Relaxed structures from a DFT study of TiSi2 (Fddd)

They can include metastable forms and reference structures, such as a clean host or a free molecule. Learned potentials proposed many of the starting structures, and made any amorphous part.

A crystal (TiSi2), relaxed in rev-vdW-DF2:
{"group": "Fddd", "origin": 2, "cell": {"a": 4.805, "b": 8.267, "c": 8.541}, "sites": [["Si", "16f", 0.125, 0.2888, 0.125], ["Ti", "8b", 0.125, 0.125, 0.625]]}

A crystal (TiSi2), relaxed in r2SCAN+rVV10:
{"group": "Fddd", "origin": 2, "cell": {"a": 4.771, "b": 8.212, "c": 8.509}, "sites": [["Si", "16f", 0.125, 0.2877, 0.125], ["Ti", "8b", 0.125, 0.125, 0.625]]}

A crystal (TiSi2), relaxed in optB88-vdW:
{"group": "Fddd", "origin": 2, "cell": {"a": 4.833, "b": 8.33, "c": 8.557}, "sites": [["Si", "16f", 0.125, 0.2888, 0.125], ["Ti", "8b", 0.125, 0.125, 0.625]]}

A crystal (TiSi2), relaxed in RPBE:
{"group": "Fddd", "origin": 2, "cell": {"a": 4.836, "b": 8.323, "c": 8.609}, "sites": [["Si", "16f", 0.125, 0.2877, 0.125], ["Ti", "8b", 0.125, 0.125, 0.625]]}
